Relaxed structures from a DFT study of a Ga dangling bond (backed by three N) near the interface of SiO2 on the polar faces of Al0.25Ga0.75N

They can include metastable forms and reference structures, such as a clean host or a free molecule. Learned potentials proposed many of the starting structures, and made any amorphous part.

A reaction's end (Al20Ga59H7N75O73Si33, net moment 1 μB), relaxed in r2SCAN:
267
Lattice="11.4786 0 0 -0.4415 11.4701 0 0.8757 -0.6175 24.9292" pbc="T T T"
N 2.261 8.844 0.424
N 8.458 7.186 0.488
N 4.586 11.06 0.563
N 9.363 4.16 0.661
N 6.207 4.897 0.724
N 3.26 5.72 0.692
N 0.121 6.448 0.674
N 5.391 7.932 0.66
N 7.184 1.906 0.847
N 0.996 3.397 0.826
N 10.715 9.565 0.821
N 7.744 10.324 0.816
N 1.833 0.413 0.85
N 10.335 1.139 0.91
N 4.092 2.703 0.938
Ga 7.993 5.409 1.236
Ga 1.882 7.032 1.236
Ga 10.257 7.714 1.213
Ga 4.058 9.297 1.19
Ga 6.753 0.086 1.326
Ga 3.703 0.85 1.279
Ga 11.115 4.701 1.312
Ga 7.179 8.519 1.291
Al 1.01 10.066 1.263
Al 0.553 1.661 1.44
Ga 8.971 2.396 1.383
Ga 2.745 3.981 1.406
Al 4.983 6.176 1.352
Al 9.445 10.858 1.407
Ga 5.87 3.173 1.48
N 7.989 5.449 3.22
N 1.931 7.013 3.224
N 10.232 7.722 3.188
N 7.113 8.488 3.235
N 4.063 9.227 3.192
N 1.056 9.986 3.178
N 6.727 0.093 3.277
N 3.681 0.858 3.258
N 0.582 1.651 3.303
N 8.927 2.41 3.326
N 2.764 4.001 3.34
N 11.125 4.692 3.259
N 4.963 6.22 3.253
N 9.398 10.8 3.281
N 5.863 3.209 3.393
Ga 0.124 6.483 3.846
Al 5.377 7.989 3.842
Ga 10.733 9.505 3.833
Ga 1.906 0.333 3.852
Ga 10.277 1.13 3.9
Ga 7.163 1.878 3.945
Ga 4.076 2.655 3.925
Ga 0.988 3.443 3.927
Ga 9.348 4.214 3.902
Al 6.273 4.978 3.902
Al 3.219 5.752 3.885
Ga 8.469 7.222 3.862
Al 2.338 8.759 3.85
Ga 7.614 10.278 3.886
Ga 4.524 11.022 3.889
N 1.887 0.346 5.799
N 10.264 1.12 5.835
N 9.393 4.218 5.85
N 6.273 4.972 5.798
N 3.184 5.757 5.789
N 0.143 6.451 5.818
N 8.468 7.24 5.811
N 5.36 8.024 5.753
N 2.355 8.736 5.771
N 10.715 9.514 5.778
N 7.565 10.312 5.842
N 7.139 1.844 5.883
N 4.064 2.65 5.87
N 0.949 3.452 5.861
N 4.541 11.008 5.858
Al 6.706 0.09 6.449
Ga 0.561 1.629 6.435
Ga 8.927 2.405 6.433
Ga 2.737 3.965 6.443
Al 11.133 4.704 6.431
Al 1.881 6.986 6.4
Ga 10.25 7.733 6.411
Al 4.085 9.25 6.426
Ga 1.006 10.024 6.405
Ga 9.372 10.788 6.407
Ga 3.648 0.842 6.462
Ga 5.845 3.19 6.477
Ga 8.027 5.462 6.496
Ga 4.959 6.244 6.488
Ga 7.124 8.502 6.456
N 6.69 0.111 8.342
N 11.128 4.675 8.317
N 1.883 6.966 8.3
N 10.214 7.746 8.347
N 4.119 9.218 8.337
N 9.363 10.783 8.346
N 3.61 0.88 8.432
N 0.58 1.59 8.384
N 8.918 2.394 8.359
N 5.809 3.226 8.437
N 2.768 3.925 8.386
N 7.978 5.436 8.45
N 7.081 8.471 8.417
N 0.999 10.082 8.354
N 5.006 6.233 8.483
Ga 10.245 1.115 8.928
Al 4.067 2.679 8.943
Ga 0.077 6.475 8.917
Ga 2.313 8.771 8.928
Ga 7.573 10.276 8.941
Al 1.866 0.344 8.979
Ga 7.148 1.903 9.005
Ga 0.984 3.41 8.996
Ga 9.363 4.175 9.009
Ga 3.216 5.7 9.042
Ga 10.708 9.515 8.976
Ga 4.508 11.012 8.999
Al 6.269 4.949 9.137
Ga 8.46 7.232 9.073
Al 5.373 7.995 9.12
N 4.046 2.696 10.803
N 11.587 6.505 10.836
N 2.285 8.724 10.847
N 1.854 0.389 10.906
N 10.244 1.123 10.878
N 7.21 1.901 10.946
N 0.946 3.338 10.946
N 9.388 4.104 10.93
N 10.679 9.535 10.918
N 7.577 10.295 10.864
N 3.147 5.728 11.046
N 8.473 7.226 11.013
N 4.463 10.982 11.007
N 6.274 4.929 11.11
N 5.325 8.049 11.08
Al 1.822 6.992 11.228
Ga 3.659 0.916 11.276
Ga 9.339 10.792 11.313
Al 0.501 1.582 11.41
Ga 6.704 0.12 11.528
Al 8.949 2.374 11.537
Ga 11.155 4.707 11.494
Ga 5.794 3.082 11.605
Ga 2.707 3.889 11.663
Ga 8.124 5.415 11.688
Ga 10.258 7.751 11.688
Ga 7.167 8.531 11.651
Al 3.918 9.238 11.676
Ga 0.979 10.011 11.678
Ga 4.938 6.231 11.813
O 5.294 2.146 13.129
O 11.664 1.119 13.192
O 9.245 2.165 13.249
H 2.728 3.707 13.182
O 11.435 5.17 13.228
H 10.467 7.87 13.199
O 6.942 -0.08 13.286
O 3.146 9.126 13.254
O 8.752 5.31 13.392
O 7.564 8.924 13.403
O 4.98 6.237 13.65
H 0.917 0.972 13.808
O 9.055 11.081 13.895
Si 10.126 1.12 14.045
Si 7.483 10.389 14.049
Si 10.151 5.279 14.189
Si 5.389 2.375 14.723
O 6.498 3.562 14.934
Si 3.205 9.207 14.873
Si 4.349 6.348 15.132
O 4.241 10.417 15.079
O 3.873 2.718 15.205
O 10.284 4.014 15.201
O 10.206 6.561 15.213
O 3.135 5.248 15.26
O 3.691 7.788 15.414
O 10.722 1.496 15.487
O 1.299 3.218 15.648
O 6.897 10.406 15.561
O 5.89 1.16 15.664
Si 2.829 3.769 15.84
O 1.851 9.503 15.755
Si 5.439 11.043 15.944
Si 11.208 2.996 16.007
O 7.967 5.509 16.056
Si 7.317 4.014 16.249
O 5.382 6.251 16.401
Si 9.104 6.652 16.38
O 8.703 8.232 16.576
O 10.934 9.697 16.703
O 8.376 2.907 16.782
Si 1.004 9.406 17.144
O 3.092 3.812 17.413
Si 9.498 9.384 17.41
O 6.238 4.094 17.467
O 5.071 10.668 17.46
O 10.838 3.067 17.587
O 8.595 10.71 17.702
Si 5.812 5.612 17.838
O 9.671 6.215 17.837
O 1.097 7.972 17.945
Si 9.296 2.921 18.131
O 1.516 10.566 18.189
O 7.109 6.226 18.639
Si 3.226 4.637 18.776
O 4.54 5.591 18.821
O 9.146 1.55 18.949
O 1.942 5.601 18.937
O 9.905 8.881 18.9
Si 5.491 -0.364 19.008
Si 8.641 5.752 19.006
Si 8.568 0.049 19.056
O 8.823 4.138 19.101
O 4.548 0.949 19.178
O 6.996 0.102 19.319
Si 1.483 7.109 19.285
Si 1.745 -0.354 19.713
O 2.119 1.205 19.924
O 3.393 3.465 19.858
O 4.57 9.791 19.852
O 2.729 7.864 19.984
Si 3.591 1.888 20.107
O 11.252 10.868 20.131
Si 10.037 9.819 20.222
O 11.733 6.885 20.345
O 8.727 10.741 20.349
O 9.083 6.452 20.383
Si 3.353 9.16 20.722
O 2.213 10.307 20.776
Si 10.347 7.124 21.136
O 10.208 8.719 21.373
O 4.289 1.919 21.558
O 5.766 -0.236 22.078
O 3.657 8.706 22.261
Si 5.222 1.168 22.613
O 10.206 6.483 22.657
O 6.16 8.637 23.128
O 5.333 4.189 23.206
O 1.555 7.311 23.203
O 8.764 4.112 23.347
O 11.484 4.235 23.266
O 2.733 4.714 23.311
O 6.423 1.941 23.387
O 10.154 1.909 23.362
O 7.409 6.263 23.375
O 8.175 -0.555 23.545
O 1.524 0.89 23.474
O 4.676 6.61 23.508
O 8.735 8.339 23.526
Si 2.675 8.395 23.533
Ga 5.992 10.369 23.506
Ga 1.159 5.573 23.648
O 1.953 9.867 23.648
O 10.313 10.363 23.607
O 4.11 0.632 23.748
Ga 7.003 3.728 23.709
Si 8.964 6.757 23.677
Si 10.184 3.456 23.771
Si 4.184 5.081 23.816
Si 6.146 7.236 23.809
Ga 11.257 0.604 23.859
Si 2.68 -0.056 24.02
Si 8.838 9.865 23.974
H 1.9 2.767 24.73
H 11.539 9.04 24.729
H 8.018 1.263 24.751
H 5.067 2.138 24.855

A reaction's end (Al20Ga59H7N75O73Si33, net moment 1 μB), relaxed in HSE06:
267
Lattice="11.4786 0 0 -0.4415 11.4701 0 0.8757 -0.6175 24.9292" pbc="T T T"
N 8.484 7.172 0.49
N 2.291 8.83 0.45
N 4.61 11.053 0.595
N 9.39 4.149 0.688
N 6.229 4.883 0.748
N 3.284 5.707 0.72
N 0.151 6.437 0.707
N 5.412 7.922 0.69
N 10.744 9.554 0.847
N 1.869 0.405 0.874
N 10.358 1.127 0.937
N 7.21 1.895 0.876
N 1.022 3.383 0.854
N 7.769 10.311 0.852
N 4.121 2.684 0.96
Ga 10.282 7.703 1.233
Ga 4.083 9.289 1.218
Ga 3.732 0.837 1.319
Ga 11.143 4.689 1.338
Ga 8.017 5.4 1.251
Ga 1.911 7.023 1.266
Ga 7.207 8.502 1.308
Al 1.041 10.055 1.281
Ga 6.779 0.075 1.355
Ga 8.998 2.386 1.409
Ga 2.775 3.964 1.426
Al 5.008 6.163 1.376
Al 9.474 10.846 1.435
Al 0.58 1.645 1.463
Ga 5.895 3.161 1.504
N 8.019 5.439 3.239
N 10.258 7.71 3.209
N 4.092 9.216 3.217
N 1.087 9.972 3.199
N 6.757 0.078 3.304
N 3.711 0.843 3.29
N 0.612 1.633 3.325
N 11.154 4.68 3.282
N 4.991 6.208 3.274
N 1.957 7.002 3.251
N 7.143 8.473 3.255
N 9.429 10.783 3.308
N 8.957 2.396 3.35
N 5.893 3.196 3.414
N 2.792 3.987 3.358
Ga 1.934 0.315 3.875
Ga 10.307 1.113 3.922
Ga 4.105 2.645 3.945
Ga 1.015 3.428 3.942
Ga 9.375 4.2 3.92
Al 6.303 4.966 3.918
Al 3.247 5.738 3.903
Ga 0.148 6.471 3.868
Ga 8.497 7.211 3.889
Al 5.407 7.977 3.862
Al 2.369 8.748 3.875
Ga 10.766 9.489 3.856
Ga 7.644 10.263 3.909
Ga 4.557 11.008 3.917
Ga 7.193 1.863 3.966
N 1.918 0.324 5.822
N 6.303 4.961 5.813
N 3.216 5.741 5.802
N 0.166 6.438 5.839
N 8.502 7.233 5.84
N 5.394 8.012 5.772
N 2.385 8.726 5.798
N 10.754 9.497 5.804
N 10.298 1.099 5.856
N 7.17 1.827 5.9
N 4.093 2.636 5.884
N 0.977 3.432 5.871
N 9.421 4.202 5.865
N 7.602 10.296 5.865
N 4.577 10.993 5.882
Ga 8.961 2.385 6.446
Al 11.164 4.683 6.442
Al 1.91 6.968 6.404
Ga 10.283 7.726 6.448
Al 4.12 9.237 6.443
Ga 1.036 10.011 6.445
Ga 9.41 10.767 6.435
Al 6.745 0.073 6.474
Ga 3.679 0.828 6.471
Ga 0.594 1.611 6.457
Ga 5.875 3.175 6.483
Ga 2.762 3.949 6.453
Ga 8.058 5.45 6.506
Ga 4.989 6.235 6.498
Ga 7.153 8.494 6.486
N 11.161 4.649 8.324
N 1.913 6.944 8.294
N 6.736 0.091 8.369
N 3.647 0.867 8.431
N 0.622 1.562 8.4
N 8.954 2.369 8.365
N 5.84 3.211 8.437
N 2.79 3.907 8.389
N 10.252 7.746 8.395
N 7.11 8.467 8.448
N 4.151 9.209 8.358
N 1.039 10.062 8.413
N 9.411 10.751 8.371
N 8.009 5.424 8.457
N 5.035 6.23 8.491
Al 4.094 2.664 8.935
Ga 0.115 6.447 8.921
Ga 2.357 8.723 8.919
Al 1.92 0.344 9.007
Ga 10.282 1.084 8.957
Ga 7.185 1.893 9.011
Ga 1.011 3.376 9.019
Ga 9.393 4.151 9.001
Ga 3.243 5.681 9.037
Ga 7.632 10.266 8.989
Ga 4.541 11.014 9.004
Al 6.294 4.936 9.129
Ga 8.485 7.218 9.087
Al 5.401 7.99 9.143
Ga 10.74 9.512 9.051
N 4.064 2.693 10.782
N 0.145 6.452 10.828
N 10.272 1.098 10.861
N 9.407 4.089 10.914
N 2.328 8.658 10.856
N 7.662 10.277 10.905
N 1.943 0.352 10.957
N 7.236 1.896 10.955
N 0.971 3.289 10.967
N 3.182 5.707 11.008
N 8.482 7.215 11.029
N 4.505 10.997 10.997
N 6.288 4.91 11.091
N 5.321 8.064 11.131
N 10.776 9.555 11.068
Al 1.841 6.926 11.303
Ga 3.744 0.948 11.393
Ga 6.764 0.101 11.507
Al 0.52 1.523 11.525
Al 8.999 2.353 11.533
Ga 11.171 4.655 11.483
Ga 1.123 10.013 11.487
Ga 9.394 10.82 11.532
Ga 5.806 3.063 11.584
Ga 2.73 3.874 11.639
Ga 8.13 5.385 11.653
Ga 10.296 7.694 11.728
Ga 7.191 8.53 11.675
Al 3.918 9.307 11.664
Ga 4.951 6.203 11.785
O 11.713 0.953 13.148
O 5.155 2.063 13.067
O 2.778 9.647 13.136
O 9.318 2.15 13.226
H 2.763 3.775 13.167
O 11.365 5.193 13.222
H 1.242 6.509 13.184
H 1.841 7.012 13.231
O 6.924 -0.089 13.274
O 8.682 5.233 13.369
O 7.545 8.919 13.437
O 4.979 6.106 13.621
O 9.082 11.057 13.699
Si 10.303 1.098 13.928
Si 7.505 10.412 14.019
Si 10.067 5.262 14.173
Si 5.273 2.328 14.666
Si 3.067 9.308 14.737
O 6.421 3.487 14.827
O 3.365 7.738 14.825
Si 4.205 6.367 15.007
O 4.401 10.148 14.984
O 10.083 6.606 15.116
O 3.79 2.733 15.176
O 10.223 4.048 15.219
O 3.044 5.243 15.24
O 10.655 1.49 15.454
O 6.965 10.497 15.55
O 5.713 1.083 15.588
O 1.208 3.246 15.67
Si 2.738 3.764 15.828
O 1.887 9.591 15.813
O 7.809 5.6 15.929
Si 5.44 10.982 15.886
Si 11.12 2.97 15.987
Si 7.187 4.086 16.121
Si 8.986 6.701 16.29
O 5.139 6.52 16.356
O 8.667 8.29 16.54
O 8.221 3.015 16.745
O 10.933 9.693 16.673
O 6.029 4.248 17.246
Si 0.988 9.43 17.168
O 3.01 3.827 17.398
Si 9.489 9.419 17.379
O 5.004 10.633 17.392
O 10.7 3.059 17.559
Si 5.662 5.75 17.714
O 9.535 6.213 17.735
O 8.612 10.756 17.67
O 1.099 7.973 17.92
Si 9.153 2.975 18.08
O 1.463 10.571 18.237
O 6.989 6.293 18.523
Si 3.169 4.641 18.76
O 4.443 5.648 18.757
Si 5.433 -0.407 18.946
O 8.963 1.608 18.895
Si 8.508 5.797 18.922
O 9.9 8.934 18.872
Si 8.515 0.071 19.005
O 1.874 5.583 18.974
O 4.519 0.923 19.133
O 8.678 4.188 19.058
O 6.946 0.008 19.256
Si 1.423 7.104 19.279
Si 1.721 -0.345 19.762
O 3.413 3.459 19.82
O 4.502 9.766 19.81
O 2.124 1.206 19.962
O 2.653 7.855 20.001
Si 3.605 1.881 20.086
Si 9.995 9.858 20.207
O 11.233 10.882 20.193
O 8.974 6.51 20.285
O 11.632 6.92 20.291
O 8.707 10.808 20.305
Si 3.311 9.14 20.722
O 2.191 10.301 20.806
Si 10.237 7.144 21.072
O 10.092 8.734 21.342
O 4.344 1.909 21.516
O 5.785 -0.246 22.108
O 3.65 8.676 22.248
Si 5.239 1.166 22.61
O 10.119 6.474 22.576
O 5.359 4.207 23.226
O 1.574 7.304 23.244
O 6.149 8.634 23.173
O 11.475 4.279 23.293
O 2.759 4.699 23.345
O 6.428 1.945 23.392
O 10.201 1.918 23.384
O 8.779 4.105 23.388
O 7.401 6.257 23.398
O 1.541 0.868 23.516
O 4.675 6.614 23.549
Ga 6.013 10.37 23.537
O 8.198 -0.567 23.588
O 8.731 8.329 23.57
Si 2.707 8.377 23.554
O 10.329 10.346 23.647
O 4.117 0.654 23.742
Ga 7.016 3.72 23.73
Ga 1.196 5.566 23.682
Si 8.957 6.745 23.678
O 2.007 9.857 23.683
Si 10.205 3.461 23.8
Si 4.206 5.077 23.848
Si 6.15 7.231 23.844
Ga 11.273 0.59 23.887
Si 2.712 -0.062 24.046
Si 8.857 9.851 24.015
H 8.047 1.247 24.782
H 1.925 2.742 24.76
H 11.565 9.037 24.757
H 5.095 2.101 24.878

A reaction's end (Al20Ga59H7N75O73Si33, net moment 1 μB), relaxed in HSE06:
267
Lattice="11.4786 0 0 -0.4415 11.4701 0 0.8757 -0.6175 24.9292" pbc="T T T"
N 2.291 8.832 0.443
N 8.483 7.174 0.493
N 4.611 11.056 0.589
N 9.39 4.151 0.682
N 6.231 4.885 0.743
N 3.286 5.708 0.713
N 0.15 6.438 0.701
N 5.413 7.925 0.684
N 1.022 3.385 0.848
N 10.744 9.556 0.841
N 7.77 10.315 0.849
N 1.869 0.407 0.868
N 10.359 1.13 0.933
N 7.212 1.897 0.871
N 4.122 2.686 0.954
Ga 10.284 7.706 1.23
Ga 4.083 9.291 1.212
Ga 3.732 0.84 1.314
Ga 11.143 4.691 1.334
Ga 8.018 5.401 1.251
Ga 1.911 7.024 1.26
Ga 7.207 8.505 1.308
Al 1.041 10.057 1.276
Ga 6.779 0.078 1.351
Ga 8.998 2.388 1.407
Ga 2.776 3.965 1.42
Al 5.009 6.165 1.37
Al 9.475 10.848 1.432
Al 0.581 1.648 1.459
Ga 5.896 3.164 1.5
N 8.021 5.441 3.237
N 1.959 7.004 3.242
N 10.259 7.712 3.204
N 4.094 9.219 3.209
N 1.088 9.975 3.192
N 6.759 0.081 3.299
N 3.712 0.846 3.283
N 0.614 1.637 3.32
N 8.959 2.4 3.347
N 11.155 4.682 3.277
N 4.994 6.21 3.267
N 7.145 8.476 3.252
N 9.43 10.786 3.303
N 5.894 3.199 3.409
N 2.793 3.989 3.352
Ga 1.936 0.318 3.869
Ga 10.309 1.116 3.918
Ga 4.106 2.648 3.94
Ga 1.017 3.432 3.939
Ga 9.379 4.204 3.92
Al 6.305 4.969 3.915
Al 3.249 5.74 3.896
Ga 0.15 6.473 3.862
Ga 8.499 7.214 3.886
Al 5.408 7.979 3.856
Al 2.371 8.75 3.867
Ga 10.768 9.491 3.851
Ga 7.645 10.266 3.905
Ga 4.558 11.011 3.911
Ga 7.194 1.866 3.962
N 1.921 0.327 5.815
N 6.307 4.964 5.809
N 3.219 5.743 5.792
N 0.168 6.44 5.829
N 8.506 7.235 5.837
N 5.398 8.015 5.763
N 2.388 8.728 5.785
N 10.756 9.499 5.797
N 10.3 1.103 5.851
N 7.173 1.831 5.896
N 4.096 2.639 5.878
N 0.979 3.437 5.87
N 9.426 4.207 5.866
N 7.605 10.299 5.86
N 4.579 10.998 5.875
Ga 0.597 1.613 6.449
Ga 8.964 2.388 6.443
Ga 2.766 3.954 6.449
Al 11.169 4.691 6.447
Al 1.912 6.971 6.394
Ga 10.289 7.727 6.446
Al 4.123 9.239 6.434
Ga 1.041 10.011 6.435
Ga 9.413 10.769 6.428
Al 6.747 0.076 6.468
Ga 3.682 0.832 6.466
Ga 5.877 3.179 6.479
Ga 8.059 5.454 6.504
Ga 4.989 6.239 6.494
Ga 7.155 8.496 6.48
N 11.168 4.658 8.334
N 1.913 6.946 8.275
N 4.158 9.21 8.341
N 6.74 0.096 8.362
N 3.65 0.871 8.428
N 0.624 1.565 8.393
N 8.957 2.375 8.363
N 5.843 3.215 8.434
N 2.795 3.912 8.383
N 10.262 7.746 8.391
N 7.116 8.468 8.442
N 1.043 10.063 8.395
N 9.414 10.756 8.365
N 8.011 5.428 8.458
N 5.036 6.235 8.48
Ga 10.286 1.088 8.95
Al 4.096 2.67 8.932
Ga 0.139 6.463 8.941
Ga 2.362 8.715 8.915
Al 1.92 0.34 8.992
Ga 7.186 1.897 9.006
Ga 1.023 3.375 9.004
Ga 9.394 4.156 8.992
Ga 3.235 5.698 9.045
Ga 10.748 9.516 9.035
Ga 7.634 10.269 8.98
Ga 4.544 11.01 8.993
Al 6.289 4.942 9.123
Ga 8.494 7.226 9.079
Al 5.402 7.992 9.134
N 4.068 2.69 10.783
N 2.344 8.667 10.825
N 1.933 0.349 10.941
N 10.277 1.101 10.856
N 9.413 4.096 10.922
N 0.149 6.466 10.856
N 7.664 10.281 10.897
N 7.243 1.901 10.951
N 0.973 3.294 10.964
N 3.187 5.707 10.991
N 8.503 7.227 11.021
N 10.78 9.552 11.038
N 4.512 10.998 10.987
N 6.294 4.918 11.087
N 5.33 8.065 11.122
Ga 3.732 0.935 11.355
Ga 11.183 4.669 11.392
Ga 6.764 0.105 11.5
Al 0.525 1.521 11.52
Al 9.003 2.348 11.533
Al 1.864 6.954 11.509
Ga 1.134 9.995 11.466
Ga 9.402 10.815 11.506
Ga 5.812 3.069 11.583
Ga 2.745 3.893 11.631
Ga 8.127 5.403 11.625
Ga 10.307 7.719 11.688
Ga 7.191 8.532 11.663
Al 3.915 9.303 11.654
Ga 4.935 6.208 11.783
O 11.719 0.961 13.147
O 5.187 2.099 13.08
O 2.795 9.66 13.127
O 9.329 2.152 13.228
H 2.732 3.755 13.16
H 10.462 7.79 13.219
O 6.929 -0.08 13.267
O 11.361 5.151 13.294
O 8.709 5.251 13.349
H 0.599 5.812 13.423
O 7.537 8.92 13.427
O 4.983 6.095 13.623
O 9.083 11.053 13.694
Si 10.307 1.085 13.924
Si 7.501 10.412 14.009
Si 9.987 5.245 14.268
Si 5.284 2.34 14.676
Si 3.061 9.308 14.726
O 6.427 3.502 14.865
O 3.404 7.757 14.872
Si 4.199 6.363 15.001
O 4.372 10.186 14.994
O 3.794 2.738 15.182
O 10.202 3.982 15.211
O 3.021 5.247 15.232
O 10.106 6.555 15.215
O 10.662 1.457 15.46
O 6.959 10.492 15.54
O 5.73 1.097 15.598
O 1.199 3.249 15.673
Si 2.738 3.767 15.827
O 1.864 9.585 15.796
Si 5.438 10.99 15.884
Si 11.123 2.928 16.004
O 7.836 5.57 15.959
Si 7.184 4.066 16.172
O 5.144 6.47 16.358
Si 8.978 6.693 16.364
O 8.656 8.279 16.566
O 10.915 9.692 16.678
O 8.224 2.994 16.782
Si 0.978 9.428 17.155
O 6.04 4.228 17.305
O 3.008 3.833 17.396
Si 9.479 9.421 17.396
O 5.023 10.638 17.397
O 10.7 3.046 17.571
Si 5.651 5.737 17.737
O 8.594 10.752 17.688
O 9.53 6.211 17.801
O 1.081 7.971 17.915
Si 9.158 2.96 18.114
O 1.452 10.568 18.227
O 6.981 6.282 18.547
Si 3.154 4.64 18.764
O 4.428 5.648 18.775
Si 5.43 -0.404 18.949
O 8.98 1.595 18.931
O 9.889 8.928 18.884
Si 8.507 0.064 19.031
O 1.857 5.582 18.966
Si 8.492 5.784 18.975
O 4.508 0.923 19.126
O 8.68 4.174 19.091
O 6.937 0.022 19.279
Si 1.409 7.104 19.273
Si 1.712 -0.35 19.752
O 3.393 3.455 19.819
O 4.493 9.766 19.805
O 2.115 1.201 19.956
O 2.642 7.853 19.992
Si 3.595 1.878 20.083
Si 9.992 9.852 20.219
O 11.222 10.884 20.185
O 8.956 6.502 20.334
O 11.62 6.911 20.287
O 8.696 10.79 20.325
Si 3.303 9.137 20.715
O 2.179 10.295 20.797
Si 10.239 7.14 21.091
O 10.104 8.731 21.353
O 4.34 1.908 21.51
O 5.781 -0.246 22.104
O 3.646 8.673 22.239
Si 5.237 1.167 22.605
O 10.134 6.476 22.597
O 5.36 4.209 23.218
O 1.572 7.305 23.238
O 6.149 8.635 23.165
O 11.48 4.273 23.287
O 2.76 4.703 23.337
O 6.427 1.947 23.383
O 10.199 1.918 23.38
O 8.78 4.105 23.38
O 7.405 6.259 23.396
O 1.539 0.869 23.509
O 4.678 6.615 23.543
Si 2.705 8.378 23.548
Ga 6.013 10.371 23.533
O 8.197 -0.566 23.583
O 8.729 8.331 23.568
O 10.327 10.349 23.642
O 4.116 0.659 23.737
Ga 7.018 3.721 23.725
Ga 1.195 5.566 23.678
Si 8.959 6.747 23.685
O 2.009 9.859 23.675
Si 10.206 3.461 23.796
Si 4.207 5.079 23.841
Si 6.152 7.234 23.839
Ga 11.273 0.592 23.885
Si 2.711 -0.06 24.041
Si 8.856 9.853 24.012
H 8.049 1.25 24.777
H 1.925 2.744 24.754
H 11.564 9.039 24.751
H 5.097 2.104 24.872
